Relaxed structures: Fm-3m Xe(111) on Pmn21 Ag3PS4(010)

6 cells of Xe(111) on 2 of Ag3PS4(010), with [1-21] along [100]; the film is strained by +0.8% and −0.1% in the plane and +0.0% along its normal. The learned potential PET-MAD placed the film on the substrate, for up to three pairs of terminations. DFT then relaxed up to 6 Å on each side of the interface, with the rest of the substrate held and the rest of the film rigid, and the same atoms of each slab alone.

The interface (Ag48P16S64Xe36), relaxed in r2SCAN+rVV10:
164
Lattice="0 7.5571 0 -12.9774 0 0 0 0 60.48" pbc="T T F"
S -6.92 2.116 6.877
S -0.432 2.116 6.877
S -6.921 5.45 6.884
S -0.432 5.45 6.884
Ag -9.123 1.743 7.855
Ag -2.635 1.743 7.855
P -12.803 3.782 7.919
S -10.75 3.775 7.919
P -6.315 3.782 7.919
S -4.261 3.775 7.919
Ag -9.127 5.804 7.866
Ag -2.638 5.804 7.866
Ag -6.659 0.006 8.338
Ag -0.17 0.006 8.338
S -10.489 0 8.928
S -4 0 8.928
S -7.201 3.778 9.813
S -0.712 3.778 9.813
Ag -9.858 3.776 10.314
Ag -3.369 3.776 10.314
P -9.559 0 10.774
P -3.07 0 10.774
S -7.51 7.554 10.752
S -1.022 7.554 10.752
Ag -12.65 2.185 11.425
Ag -6.161 2.185 11.425
Ag -12.65 5.371 11.426
Ag -6.161 5.371 11.426
S -10.201 1.675 11.783
S -3.712 1.675 11.783
S -10.201 5.882 11.783
S -3.712 5.882 11.783
S -6.957 2.103 13.911
S -0.468 2.103 13.911
S -6.957 5.454 13.911
S -0.468 5.454 13.911
Ag -9.396 1.687 14.23
Ag -2.907 1.687 14.23
Ag -9.396 5.87 14.23
Ag -2.907 5.87 14.23
P -12.811 3.778 14.936
P -6.322 3.778 14.936
S -10.771 3.778 14.953
S -4.282 3.778 14.953
Ag -6.51 0 15.272
Ag -0.021 0 15.272
S -10.432 0 15.751
S -3.943 0 15.751
S -7.188 3.778 16.798
S -0.699 3.778 16.798
Ag -9.754 3.778 17.277
Ag -3.265 3.778 17.277
P -9.566 0 17.613
S -7.527 0 17.596
P -3.078 0 17.613
S -1.038 0 17.596
Ag -12.64 2.092 18.32
Ag -6.152 2.092 18.32
Ag -12.64 5.465 18.32
Ag -6.152 5.465 18.32
S -10.201 1.675 18.638
S -3.712 1.675 18.638
S -10.201 5.882 18.638
S -3.712 5.882 18.638
S -6.957 2.103 20.766
S -0.468 2.103 20.766
S -6.957 5.454 20.766
S -0.468 5.454 20.766
Ag -9.396 1.687 21.084
Ag -2.907 1.687 21.084
Ag -9.396 5.87 21.084
Ag -2.907 5.87 21.084
P -12.811 3.778 21.791
S -10.771 3.778 21.808
P -6.322 3.778 21.791
S -4.282 3.778 21.808
Ag -6.51 0 22.127
Ag -0.021 0 22.127
S -10.432 0 22.606
S -3.943 0 22.606
S -7.188 3.778 23.652
S -0.699 3.778 23.652
Ag -9.754 3.778 24.132
Ag -3.265 3.778 24.132
P -9.566 0 24.468
S -7.527 0 24.45
P -3.078 0 24.468
S -1.038 0 24.45
Ag -12.64 2.092 25.174
Ag -6.152 2.092 25.174
Ag -12.64 5.465 25.174
Ag -6.152 5.465 25.174
S -10.201 1.675 25.492
S -3.712 1.675 25.492
S -10.201 5.882 25.492
S -3.712 5.882 25.492
S -6.957 2.103 27.621
S -0.468 2.103 27.621
S -6.957 5.454 27.621
S -0.468 5.454 27.621
Ag -9.408 1.621 27.965
Ag -2.917 1.623 27.963
Ag -9.408 5.93 27.965
Ag -2.918 5.928 27.963
P -12.806 3.778 28.636
P -6.319 3.778 28.636
S -10.758 3.777 28.67
S -4.271 3.777 28.662
Ag -6.562 0 29.047
Ag -0.089 0 29.065
S -10.43 7.554 29.557
S -3.929 7.554 29.556
S -7.246 3.777 30.482
S -0.75 3.778 30.487
Ag -9.893 3.775 31.091
Ag -3.393 3.775 31.076
P -9.552 7.555 31.448
S -7.489 7.552 31.428
P -3.063 7.552 31.453
S -0.999 7.553 31.459
Ag -12.373 2.02 31.602
Ag -5.892 2.014 31.582
Ag -12.371 5.526 31.608
Ag -5.89 5.531 31.588
S -10.128 1.669 32.505
S -3.652 1.673 32.487
S -10.126 5.883 32.505
S -3.652 5.876 32.491
Xe -1.145 3.762 35
Xe -5.551 3.8 35.345
Xe -7.677 0.005 35.52
Xe -12.097 0.018 35.624
Xe -9.852 3.791 35.725
Xe -3.355 0.001 35.978
Xe -12.072 2.542 39.193
Xe -7.707 2.52 39.198
Xe -3.411 2.569 39.237
Xe -9.891 6.319 39.224
Xe -5.584 6.284 39.267
Xe -1.21 6.28 39.272
Xe -9.874 1.236 42.77
Xe -5.548 1.236 42.77
Xe -1.222 1.236 42.77
Xe -12.037 5.014 42.77
Xe -7.711 5.014 42.77
Xe -3.385 5.014 42.77
Xe -9.874 3.755 46.304
Xe -5.548 3.755 46.304
Xe -1.222 3.755 46.304
Xe -12.037 7.533 46.304
Xe -7.711 7.533 46.304
Xe -3.385 7.533 46.304
Xe -12.049 2.486 49.908
Xe -7.723 2.486 49.908
Xe -3.397 2.486 49.908
Xe -9.886 6.265 49.908
Xe -5.56 6.265 49.908
Xe -1.234 6.265 49.908
Xe -9.883 1.203 53.52
Xe -5.557 1.203 53.52
Xe -1.232 1.203 53.52
Xe -12.046 4.982 53.52
Xe -7.72 4.982 53.52
Xe -3.394 4.982 53.52

The strained slab of Fm-3m Xe(111) alone (Xe36), relaxed in r2SCAN+rVV10:
36
Lattice="0 7.5571 0 -12.9774 0 0 0 0 32" pbc="T T F"
Xe -5.553 3.744 7.049
Xe -3.385 7.52 7.038
Xe -9.879 3.746 7.061
Xe -1.227 3.737 7.057
Xe -12.039 7.52 7.058
Xe -7.715 7.522 7.061
Xe -12.034 2.476 10.643
Xe -7.712 2.476 10.643
Xe -3.387 2.471 10.632
Xe -9.874 6.258 10.638
Xe -5.549 6.254 10.635
Xe -1.224 6.257 10.64
Xe -9.864 1.199 14.211
Xe -5.539 1.199 14.211
Xe -1.213 1.199 14.211
Xe -12.027 4.978 14.211
Xe -7.702 4.978 14.211
Xe -3.376 4.978 14.211
Xe -9.864 3.718 17.746
Xe -5.539 3.718 17.746
Xe -1.213 3.718 17.746
Xe -12.027 7.497 17.746
Xe -7.702 7.497 17.746
Xe -3.376 7.497 17.746
Xe -12.04 2.45 21.35
Xe -7.714 2.45 21.35
Xe -3.388 2.45 21.35
Xe -9.877 6.228 21.35
Xe -5.551 6.228 21.35
Xe -1.225 6.228 21.35
Xe -9.874 1.167 24.962
Xe -5.548 1.167 24.962
Xe -1.222 1.167 24.962
Xe -12.037 4.945 24.962
Xe -7.711 4.945 24.962
Xe -3.385 4.945 24.962
